Relaxed surfaces of Mg3MnNi2 (Fd-3m)

Miller indices refer to the conventional cell with roughly a = 11.4 Å. A slab's termination, or an adsorbate's site, needn't be the most stable one. Unless it was free, the lattice is the bulk crystal's, which may come from another functional.

A (110) slab (36 Mg, 12 Mn and 24 Ni atoms, net moment 51 μB), relaxed in r2SCAN with the first 38 atoms held:
72
Lattice="8.102 0 0 0 11.4579 0 0 0 27.2911" pbc="T T F"
Ni 2.025 5.211 10.887
Ni 6.076 6.247 10.887
Mg 4.46 1.432 11.211
Mg 7.693 1.432 11.211
Mg 0.409 10.026 11.211
Mg 3.642 10.026 11.211
Mn 2.025 2.864 11.62
Mn 6.076 8.593 11.62
Mg 4.46 4.297 12.029
Mg 7.693 4.297 12.029
Mg 0.409 7.161 12.029
Mg 3.642 7.161 12.029
Ni 2.025 0.518 12.353
Ni 6.076 10.94 12.353
Mn 0 0 13.646
Mn 4.051 0 13.646
Mg 6.076 2.011 13.646
Ni 0.733 2.346 13.646
Ni 3.318 2.346 13.646
Mg 2.025 4.875 13.646
Mg 6.076 6.583 13.646
Ni 4.784 9.112 13.646
Ni 7.369 9.112 13.646
Mg 2.025 9.447 13.646
Ni 2.025 0.518 14.938
Ni 6.076 10.94 14.938
Mg 4.46 4.297 15.262
Mg 7.693 4.297 15.262
Mg 0.409 7.161 15.262
Mg 3.642 7.161 15.262
Mn 2.025 2.864 15.671
Mn 6.076 8.593 15.671
Mg 4.46 1.432 16.08
Mg 7.693 1.432 16.08
Mg 0.409 10.026 16.08
Mg 3.642 10.026 16.08
Ni 2.025 5.211 16.404
Ni 6.076 6.247 16.404
Mg 4.458 4.331 7.282
Mg 7.695 4.331 7.282
Mg 0.407 7.127 7.282
Mg 3.644 7.127 7.282
Mn 2.025 2.888 7.571
Mn 6.076 8.57 7.571
Ni 2.025 5.222 8.287
Ni 6.076 6.236 8.287
Mg 2.025 0.908 9.636
Ni 0.752 3.388 9.584
Ni 3.299 3.388 9.584
Mg 6.076 3.652 9.607
Mn 0 5.729 9.617
Mn 4.051 5.729 9.617
Mg 2.025 7.805 9.607
Ni 4.803 8.07 9.584
Ni 7.35 8.07 9.584
Mg 6.076 10.55 9.636
Mn 0 5.729 17.647
Mn 4.051 5.729 17.647
Ni 0.785 3.438 17.665
Ni 3.266 3.438 17.665
Mg 6.076 3.635 17.747
Mg 2.025 7.823 17.747
Ni 4.836 8.02 17.665
Ni 7.317 8.02 17.665
Mg 2.025 1.053 17.777
Mg 6.076 10.405 17.777
Ni 2.025 5.342 18.937
Ni 6.076 6.116 18.937
Mg 4.195 4.233 19.97
Mg 7.958 4.233 19.97
Mg 0.144 7.224 19.97
Mg 3.907 7.224 19.97

A (110) slab (36 Mg, 12 Mn and 24 Ni atoms, net moment 51.1 μB), relaxed in r2SCAN with the first 42 atoms held:
72
Lattice="8.102 0 0 0 11.4579 0 0 0 27.2911" pbc="T T F"
Mg 4.458 4.331 6.032
Mg 7.695 4.331 6.032
Mg 0.407 7.127 6.032
Mg 3.644 7.127 6.032
Mn 2.025 2.888 6.321
Mn 6.076 8.57 6.321
Ni 2.025 5.222 7.037
Ni 6.076 6.236 7.037
Ni 0.752 3.388 8.334
Ni 3.299 3.388 8.334
Ni 4.803 8.07 8.334
Ni 7.35 8.07 8.334
Mg 2.025 0.908 8.386
Mg 6.076 3.652 8.357
Mn 0 5.729 8.367
Mn 4.051 5.729 8.367
Mg 2.025 7.805 8.357
Mg 6.076 10.55 8.386
Ni 2.025 5.211 9.637
Ni 6.076 6.247 9.637
Mg 4.46 1.432 9.961
Mg 7.693 1.432 9.961
Mg 0.409 10.026 9.961
Mg 3.642 10.026 9.961
Mn 2.025 2.864 10.37
Mn 6.076 8.593 10.37
Mg 4.46 4.297 10.779
Mg 7.693 4.297 10.779
Mg 0.409 7.161 10.779
Mg 3.642 7.161 10.779
Ni 2.025 0.518 11.103
Ni 6.076 10.94 11.103
Mn 0 0 12.396
Mn 4.051 0 12.396
Mg 6.076 2.011 12.396
Ni 0.733 2.346 12.396
Ni 3.318 2.346 12.396
Mg 2.025 4.875 12.396
Mg 6.076 6.583 12.396
Ni 4.784 9.112 12.396
Ni 7.369 9.112 12.396
Mg 2.025 9.447 12.396
Ni 2.025 0.518 13.716
Ni 6.076 10.94 13.716
Mg 4.466 4.27 13.985
Mg 7.687 4.27 13.985
Mg 0.415 7.188 13.985
Mg 3.636 7.188 13.985
Mn 2.025 2.864 14.389
Mn 6.076 8.594 14.389
Mg 4.464 1.423 14.883
Mg 7.689 1.423 14.883
Mg 0.413 10.035 14.883
Mg 3.638 10.035 14.883
Ni 2.025 5.255 15.061
Ni 6.076 6.203 15.061
Mn 0 5.729 16.341
Mn 4.051 5.729 16.341
Ni 0.79 3.455 16.378
Ni 3.261 3.455 16.378
Ni 4.841 8.003 16.378
Ni 7.312 8.003 16.378
Mg 2.025 1.092 16.548
Mg 6.076 3.647 16.469
Mg 2.025 7.811 16.469
Mg 6.076 10.366 16.548
Ni 2.025 5.359 17.64
Ni 6.076 6.099 17.64
Mg 4.175 4.233 18.675
Mg 7.978 4.233 18.675
Mg 0.124 7.225 18.675
Mg 3.927 7.225 18.675

A (110) slab (36 Mg, 12 Mn and 24 Ni atoms, net moment 51 μB), relaxed in r2SCAN with the first 40 atoms held:
72
Lattice="8.102 0 0 0 11.4579 0 0 0 27.2911" pbc="T T F"
Mg 4.195 4.233 6.071
Mg 7.958 4.233 6.071
Mg 0.144 7.224 6.071
Mg 3.907 7.224 6.071
Ni 2.025 5.342 7.104
Ni 6.076 6.116 7.104
Mg 2.025 1.053 8.264
Mg 6.076 3.635 8.294
Mg 2.025 7.823 8.294
Mg 6.076 10.405 8.264
Ni 0.785 3.438 8.376
Ni 3.266 3.438 8.376
Mn 0 5.729 8.394
Mn 4.051 5.729 8.394
Ni 4.836 8.02 8.376
Ni 7.317 8.02 8.376
Ni 2.025 5.211 9.637
Ni 6.076 6.247 9.637
Mg 4.46 1.432 9.961
Mg 7.693 1.432 9.961
Mg 0.409 10.026 9.961
Mg 3.642 10.026 9.961
Mn 2.025 2.864 10.37
Mn 6.076 8.593 10.37
Mg 4.46 4.297 10.779
Mg 7.693 4.297 10.779
Mg 0.409 7.161 10.779
Mg 3.642 7.161 10.779
Ni 2.025 0.518 11.103
Ni 6.076 10.94 11.103
Mn 0 0 12.396
Mn 4.051 0 12.396
Mg 6.076 2.011 12.396
Ni 0.733 2.346 12.396
Ni 3.318 2.346 12.396
Mg 2.025 4.875 12.396
Mg 6.076 6.583 12.396
Ni 4.784 9.112 12.396
Ni 7.369 9.112 12.396
Mg 2.025 9.447 12.396
Ni 2.025 0.512 13.715
Ni 6.076 10.946 13.715
Mg 4.464 4.285 13.996
Mg 7.689 4.285 13.996
Mg 0.413 7.172 13.996
Mg 3.638 7.172 13.996
Mn 2.025 2.864 14.412
Mn 6.076 8.594 14.412
Mg 4.464 1.433 14.838
Mg 7.689 1.433 14.838
Mg 0.413 10.025 14.838
Mg 3.638 10.025 14.838
Ni 2.025 5.221 15.114
Ni 6.076 6.237 15.114
Mg 2.025 0.917 16.407
Ni 0.754 3.395 16.443
Ni 3.297 3.395 16.443
Mg 6.076 3.658 16.418
Mn 0 5.729 16.399
Mn 4.051 5.729 16.399
Mg 2.025 7.8 16.418
Ni 4.805 8.063 16.443
Ni 7.348 8.063 16.443
Mg 6.076 10.541 16.407
Ni 2.025 5.231 17.732
Ni 6.076 6.227 17.732
Mn 2.025 2.901 18.459
Mn 6.076 8.557 18.459
Mg 4.461 4.332 18.739
Mg 7.692 4.332 18.739
Mg 0.41 7.126 18.739
Mg 3.641 7.126 18.739

A (110) slab with CO2H added as an adsorbate (1 C, 1 H, 36 Mg, 12 Mn, 24 Ni and 2 O atoms, net moment 51 μB), relaxed in r2SCAN with the first 42 atoms held:
76
Lattice="8.102 0 0 0 11.4579 0 0 0 27.2911" pbc="T T F"
Mg 4.458 4.331 6.032
Mg 7.695 4.331 6.032
Mg 0.407 7.127 6.032
Mg 3.644 7.127 6.032
Mn 2.025 2.888 6.321
Mn 6.076 8.57 6.321
Ni 2.025 5.222 7.037
Ni 6.076 6.236 7.037
Ni 0.752 3.388 8.334
Ni 3.299 3.388 8.334
Ni 4.803 8.07 8.334
Ni 7.35 8.07 8.334
Mg 2.025 0.908 8.386
Mg 6.076 3.652 8.357
Mn 0 5.729 8.367
Mn 4.051 5.729 8.367
Mg 2.025 7.805 8.357
Mg 6.076 10.55 8.386
Ni 2.025 5.211 9.637
Ni 6.076 6.247 9.637
Mg 4.46 1.432 9.961
Mg 7.693 1.432 9.961
Mg 0.409 10.026 9.961
Mg 3.642 10.026 9.961
Mn 2.025 2.864 10.37
Mn 6.076 8.593 10.37
Mg 4.46 4.297 10.779
Mg 7.693 4.297 10.779
Mg 0.409 7.161 10.779
Mg 3.642 7.161 10.779
Ni 2.025 0.518 11.103
Ni 6.076 10.94 11.103
Mn 0 0 12.396
Mn 4.051 0 12.396
Mg 6.076 2.011 12.396
Ni 0.733 2.346 12.396
Ni 3.318 2.346 12.396
Mg 2.025 4.875 12.396
Mg 6.076 6.583 12.396
Ni 4.784 9.112 12.396
Ni 7.369 9.112 12.396
Mg 2.025 9.447 12.396
Ni 2.024 0.523 13.717
Ni 6.072 10.936 13.719
Mg 4.48 4.262 14.012
Mg 7.667 4.269 13.985
Mg 0.409 7.176 13.986
Mg 3.621 7.183 13.98
Mn 2.05 2.874 14.385
Mn 6.086 8.586 14.392
Mg 4.473 1.43 14.894
Mg 7.673 1.431 14.861
Mg 0.399 10.043 14.866
Mg 3.613 10.04 14.87
Ni 2.034 5.243 15.053
Ni 6.082 6.215 15.117
Ni 0.743 3.438 16.271
Mn 4.076 5.717 16.324
Ni 4.774 8.039 16.314
Mn 8.089 5.703 16.36
Mg 1.945 7.828 16.439
Ni 7.292 8.001 16.397
Mg 2.009 1.03 16.497
Ni 3.234 3.431 16.464
Mg 6.048 10.392 16.513
Mg 6.156 3.679 16.591
Ni 2.094 5.413 17.598
Ni 6.019 6.287 17.743
Mg 1.34 3.295 18.621
Mg 3.678 7.362 18.636
Mg 4.208 4.357 18.692
Mg 0.335 6.732 18.825
C 5.932 6.821 19.512
O 5.006 7.414 20.131
O 7.109 6.733 20.36
H 6.913 7.199 21.188

A (110) slab with CO2H added as an adsorbate (1 C, 1 H, 36 Mg, 12 Mn, 24 Ni and 2 O atoms, net moment 50.7 μB), relaxed in r2SCAN with the first 42 atoms held:
76
Lattice="8.102 0 0 0 11.4579 0 0 0 27.2911" pbc="T T F"
Mg 4.458 4.331 6.032
Mg 7.695 4.331 6.032
Mg 0.407 7.127 6.032
Mg 3.644 7.127 6.032
Mn 2.025 2.888 6.321
Mn 6.076 8.57 6.321
Ni 2.025 5.222 7.037
Ni 6.076 6.236 7.037
Ni 0.752 3.388 8.334
Ni 3.299 3.388 8.334
Ni 4.803 8.07 8.334
Ni 7.35 8.07 8.334
Mg 2.025 0.908 8.386
Mg 6.076 3.652 8.357
Mn 0 5.729 8.367
Mn 4.051 5.729 8.367
Mg 2.025 7.805 8.357
Mg 6.076 10.55 8.386
Ni 2.025 5.211 9.637
Ni 6.076 6.247 9.637
Mg 4.46 1.432 9.961
Mg 7.693 1.432 9.961
Mg 0.409 10.026 9.961
Mg 3.642 10.026 9.961
Mn 2.025 2.864 10.37
Mn 6.076 8.593 10.37
Mg 4.46 4.297 10.779
Mg 7.693 4.297 10.779
Mg 0.409 7.161 10.779
Mg 3.642 7.161 10.779
Ni 2.025 0.518 11.103
Ni 6.076 10.94 11.103
Mn 0 0 12.396
Mn 4.051 0 12.396
Mg 6.076 2.011 12.396
Ni 0.733 2.346 12.396
Ni 3.318 2.346 12.396
Mg 2.025 4.875 12.396
Mg 6.076 6.583 12.396
Ni 4.784 9.112 12.396
Ni 7.369 9.112 12.396
Mg 2.025 9.447 12.396
Ni 2.027 0.52 13.728
Ni 6.078 10.932 13.719
Mg 4.467 4.268 13.982
Mg 7.692 4.272 13.982
Mg 0.429 7.19 13.986
Mg 3.627 7.194 13.997
Mn 2.022 2.871 14.393
Mn 6.066 8.587 14.369
Mg 4.473 1.413 14.883
Mg 7.695 1.411 14.881
Mg 0.416 10.026 14.88
Mg 3.644 10.029 14.894
Ni 6.071 6.198 15.03
Ni 2.023 5.25 15.098
Mn 0.021 5.747 16.34
Mn 4.02 5.739 16.329
Ni 7.335 8.001 16.295
Ni 0.816 3.467 16.404
Ni 3.266 3.45 16.368
Mg 6.105 3.61 16.416
Ni 4.849 7.999 16.366
Mg 2.037 1.095 16.56
Mg 2.014 7.793 16.562
Mg 6.094 10.319 16.586
Ni 6.059 5.984 17.56
Ni 2.035 5.427 17.824
Mg 4.264 4.179 18.606
Mg 7.9 4.357 18.665
Mg 4.288 7.292 18.729
Mg 7.535 7.589 18.725
C 1.827 6.363 19.4
O 0.875 6.993 19.954
O 3.045 6.618 20.224
H 2.736 7.12 20.997

A (110) slab with CO2H added as an adsorbate (1 C, 1 H, 36 Mg, 12 Mn, 24 Ni and 2 O atoms, net moment 41.8 μB), relaxed in r2SCAN with the first 40 atoms held:
76
Lattice="8.102 0 0 0 11.4579 0 0 0 27.2911" pbc="T T F"
Mg 4.195 4.233 6.071
Mg 7.958 4.233 6.071
Mg 0.144 7.224 6.071
Mg 3.907 7.224 6.071
Ni 2.025 5.342 7.104
Ni 6.076 6.116 7.104
Mg 2.025 1.053 8.264
Mg 6.076 3.635 8.294
Mg 2.025 7.823 8.294
Mg 6.076 10.405 8.264
Ni 0.785 3.438 8.376
Ni 3.266 3.438 8.376
Mn 0 5.729 8.394
Mn 4.051 5.729 8.394
Ni 4.836 8.02 8.376
Ni 7.317 8.02 8.376
Ni 2.025 5.211 9.637
Ni 6.076 6.247 9.637
Mg 4.46 1.432 9.961
Mg 7.693 1.432 9.961
Mg 0.409 10.026 9.961
Mg 3.642 10.026 9.961
Mn 2.025 2.864 10.37
Mn 6.076 8.593 10.37
Mg 4.46 4.297 10.779
Mg 7.693 4.297 10.779
Mg 0.409 7.161 10.779
Mg 3.642 7.161 10.779
Ni 2.025 0.518 11.103
Ni 6.076 10.94 11.103
Mn 0 0 12.396
Mn 4.051 0 12.396
Mg 6.076 2.011 12.396
Ni 0.733 2.346 12.396
Ni 3.318 2.346 12.396
Mg 2.025 4.875 12.396
Mg 6.076 6.583 12.396
Ni 4.784 9.112 12.396
Ni 7.369 9.112 12.396
Mg 2.025 9.447 12.396
Ni 2.03 0.523 13.699
Ni 6.076 10.947 13.712
Mg 4.461 4.296 13.988
Mg 7.688 4.288 13.988
Mg 0.465 7.207 14.042
Mg 3.569 7.226 14.065
Mn 2.024 2.85 14.387
Mn 6.072 8.598 14.391
Mg 0.44 10.012 14.794
Mg 4.442 1.397 14.863
Mg 7.696 1.416 14.855
Ni 2.021 5.22 15.03
Mg 3.509 9.971 15.03
Ni 6.092 6.247 15.067
Ni 0.718 3.437 16.337
Ni 3.325 3.447 16.333
Ni 1.925 7.457 16.298
Mg 6.052 3.66 16.448
Mn 4.081 5.798 16.356
Mn 8.073 5.761 16.367
Ni 4.903 8.086 16.411
Ni 7.401 8.087 16.434
Mg 6.123 10.553 16.407
Mg 1.989 1.117 16.625
Mn 2.04 5.148 17.516
Mg 1.103 9.598 17.626
Ni 6.094 6.236 17.697
Mg 3.432 7.563 18.39
Mn 6.16 8.542 18.462
Mg 7.731 4.228 18.751
Mg 4.456 4.456 18.802
Mg 0.384 7.011 18.858
C 1.888 5.009 19.415
O 0.814 5.331 20.118
O 2.912 4.437 20.239
H 2.665 4.535 21.172

A (110) slab (36 Mg, 12 Mn and 24 Ni atoms, net moment 51.2 μB), relaxed in r2SCAN with the first 42 atoms held:
72
Lattice="8.102 0 0 0 11.4579 0 0 0 27.2911" pbc="T T F"
Mg 4.458 4.331 6.032
Mg 7.695 4.331 6.032
Mg 0.407 7.127 6.032
Mg 3.644 7.127 6.032
Mn 2.025 2.888 6.321
Mn 6.076 8.57 6.321
Ni 2.025 5.222 7.037
Ni 6.076 6.236 7.037
Ni 0.752 3.388 8.334
Ni 3.299 3.388 8.334
Ni 4.803 8.07 8.334
Ni 7.35 8.07 8.334
Mg 2.025 0.908 8.386
Mg 6.076 3.652 8.357
Mn 0 5.729 8.367
Mn 4.051 5.729 8.367
Mg 2.025 7.805 8.357
Mg 6.076 10.55 8.386
Ni 2.025 5.211 9.637
Ni 6.076 6.247 9.637
Mg 4.46 1.432 9.961
Mg 7.693 1.432 9.961
Mg 0.409 10.026 9.961
Mg 3.642 10.026 9.961
Mn 2.025 2.864 10.37
Mn 6.076 8.593 10.37
Mg 4.46 4.297 10.779
Mg 7.693 4.297 10.779
Mg 0.409 7.161 10.779
Mg 3.642 7.161 10.779
Ni 2.025 0.518 11.103
Ni 6.076 10.94 11.103
Mn 0 0 12.396
Mn 4.051 0 12.396
Mg 6.076 2.011 12.396
Ni 0.733 2.346 12.396
Ni 3.318 2.346 12.396
Mg 2.025 4.875 12.396
Mg 6.076 6.583 12.396
Ni 4.784 9.112 12.396
Ni 7.369 9.112 12.396
Mg 2.025 9.447 12.396
Ni 2.024 0.52 13.72
Ni 6.073 10.942 13.723
Mg 4.476 4.263 14.011
Mg 7.666 4.267 13.983
Mg 0.41 7.178 14.004
Mg 3.616 7.185 13.99
Mn 2.054 2.87 14.39
Mn 6.083 8.592 14.392
Mg 4.47 1.43 14.899
Mg 7.672 1.426 14.865
Mg 0.403 10.037 14.876
Mg 3.614 10.038 14.873
Ni 6.069 6.211 15.041
Ni 2.021 5.241 15.066
Ni 0.734 3.421 16.276
Mn 4.04 5.719 16.32
Ni 4.788 8.033 16.327
Mn 8.088 5.692 16.351
Ni 7.287 7.985 16.413
Mg 2.008 1.024 16.505
Ni 3.218 3.434 16.493
Mg 1.954 7.823 16.525
Mg 6.047 10.38 16.528
Mg 6.143 3.67 16.606
Ni 6.004 6.222 17.55
Ni 2.064 5.432 17.638
Mg 1.354 3.284 18.633
Mg 3.963 7.343 18.65
Mg 4.227 4.419 18.745
Mg 0.085 6.67 18.838

A (110) slab with CO2H added as an adsorbate (1 C, 1 H, 36 Mg, 12 Mn, 24 Ni and 2 O atoms, net moment 50.8 μB), relaxed in r2SCAN with the first 42 atoms held:
76
Lattice="8.102 0 0 0 11.4579 0 0 0 27.2911" pbc="T T F"
Mg 4.458 4.331 6.032
Mg 7.695 4.331 6.032
Mg 0.407 7.127 6.032
Mg 3.644 7.127 6.032
Mn 2.025 2.888 6.321
Mn 6.076 8.57 6.321
Ni 2.025 5.222 7.037
Ni 6.076 6.236 7.037
Ni 0.752 3.388 8.334
Ni 3.299 3.388 8.334
Ni 4.803 8.07 8.334
Ni 7.35 8.07 8.334
Mg 2.025 0.908 8.386
Mg 6.076 3.652 8.357
Mn 0 5.729 8.367
Mn 4.051 5.729 8.367
Mg 2.025 7.805 8.357
Mg 6.076 10.55 8.386
Ni 2.025 5.211 9.637
Ni 6.076 6.247 9.637
Mg 4.46 1.432 9.961
Mg 7.693 1.432 9.961
Mg 0.409 10.026 9.961
Mg 3.642 10.026 9.961
Mn 2.025 2.864 10.37
Mn 6.076 8.593 10.37
Mg 4.46 4.297 10.779
Mg 7.693 4.297 10.779
Mg 0.409 7.161 10.779
Mg 3.642 7.161 10.779
Ni 2.025 0.518 11.103
Ni 6.076 10.94 11.103
Mn 0 0 12.396
Mn 4.051 0 12.396
Mg 6.076 2.011 12.396
Ni 0.733 2.346 12.396
Ni 3.318 2.346 12.396
Mg 2.025 4.875 12.396
Mg 6.076 6.583 12.396
Ni 4.784 9.112 12.396
Ni 7.369 9.112 12.396
Mg 2.025 9.447 12.396
Ni 2.025 0.515 13.722
Ni 6.076 10.938 13.716
Mg 4.461 4.279 13.999
Mg 7.693 4.279 13.999
Mg 0.413 7.185 13.985
Mg 3.638 7.185 13.985
Mn 2.026 2.864 14.391
Mn 6.077 8.593 14.385
Mg 4.467 1.418 14.88
Mg 7.686 1.418 14.88
Mg 0.415 10.03 14.888
Mg 3.636 10.03 14.888
Ni 2.026 5.257 15.048
Ni 6.077 6.199 15.064
Ni 0.782 3.452 16.373
Ni 3.269 3.452 16.373
Mn 0.005 5.753 16.374
Mn 4.046 5.753 16.374
Ni 4.848 8.011 16.375
Ni 7.305 8.011 16.375
Mg 2.026 1.09 16.543
Mg 6.077 3.658 16.457
Mg 2.026 7.768 16.461
Mg 6.076 10.372 16.546
Ni 2.026 5.27 17.583
Ni 6.076 6.102 17.646
Mg 4.216 4.279 18.677
Mg 7.937 4.278 18.677
Mg 0.008 7.367 18.759
Mg 4.043 7.368 18.759
O 0.901 8.203 20.288
O 3.147 8.204 20.286
C 2.024 8.451 20.788
H 2.026 8.942 21.773

A (110) slab with CO2H added as an adsorbate (1 C, 1 H, 36 Mg, 12 Mn, 24 Ni and 2 O atoms, net moment 42.1 μB), relaxed in r2SCAN with the first 40 atoms held:
76
Lattice="8.102 0 0 0 11.4579 0 0 0 27.2911" pbc="T T F"
Mg 4.195 4.233 6.071
Mg 7.958 4.233 6.071
Mg 0.144 7.224 6.071
Mg 3.907 7.224 6.071
Ni 2.025 5.342 7.104
Ni 6.076 6.116 7.104
Mg 2.025 1.053 8.264
Mg 6.076 3.635 8.294
Mg 2.025 7.823 8.294
Mg 6.076 10.405 8.264
Ni 0.785 3.438 8.376
Ni 3.266 3.438 8.376
Mn 0 5.729 8.394
Mn 4.051 5.729 8.394
Ni 4.836 8.02 8.376
Ni 7.317 8.02 8.376
Ni 2.025 5.211 9.637
Ni 6.076 6.247 9.637
Mg 4.46 1.432 9.961
Mg 7.693 1.432 9.961
Mg 0.409 10.026 9.961
Mg 3.642 10.026 9.961
Mn 2.025 2.864 10.37
Mn 6.076 8.593 10.37
Mg 4.46 4.297 10.779
Mg 7.693 4.297 10.779
Mg 0.409 7.161 10.779
Mg 3.642 7.161 10.779
Ni 2.025 0.518 11.103
Ni 6.076 10.94 11.103
Mn 0 0 12.396
Mn 4.051 0 12.396
Mg 6.076 2.011 12.396
Ni 0.733 2.346 12.396
Ni 3.318 2.346 12.396
Mg 2.025 4.875 12.396
Mg 6.076 6.583 12.396
Ni 4.784 9.112 12.396
Ni 7.369 9.112 12.396
Mg 2.025 9.447 12.396
Ni 2.017 0.498 13.723
Ni 6.081 10.954 13.704
Mg 4.467 4.274 13.974
Mg 7.688 4.287 13.996
Mg 0.486 7.22 14.041
Mg 3.582 7.198 14.05
Mn 2.003 2.836 14.445
Mn 6.094 8.611 14.354
Mg 3.659 10.033 14.715
Mg 4.435 1.408 14.901
Mg 7.702 1.404 14.891
Mg 0.492 9.991 14.944
Ni 2.033 5.214 15.086
Ni 6.038 6.252 15.057
Mn 8.089 5.839 16.348
Ni 7.253 8.086 16.332
Ni 0.683 3.509 16.423
Ni 3.378 3.458 16.354
Mg 6.103 3.666 16.444
Mn 4.084 5.773 16.367
Ni 2.067 7.362 16.409
Ni 4.755 8.144 16.396
Mg 6.023 10.44 16.456
Mg 1.982 1.274 16.849
Mg 2.801 9.611 17.394
Ni 6.074 6.344 17.589
Mn 2.082 5.031 17.672
O 1.84 11.192 18.28
Mn 3.805 7.183 18.45
Mg 0.475 7.798 18.481
Mg 4.538 4.401 18.779
Mg 7.659 4.608 18.816
C 0.935 10.847 19.132
O 0.631 9.675 19.386
H 0.418 0.209 19.647
Mg 2.082 5.715 20.335
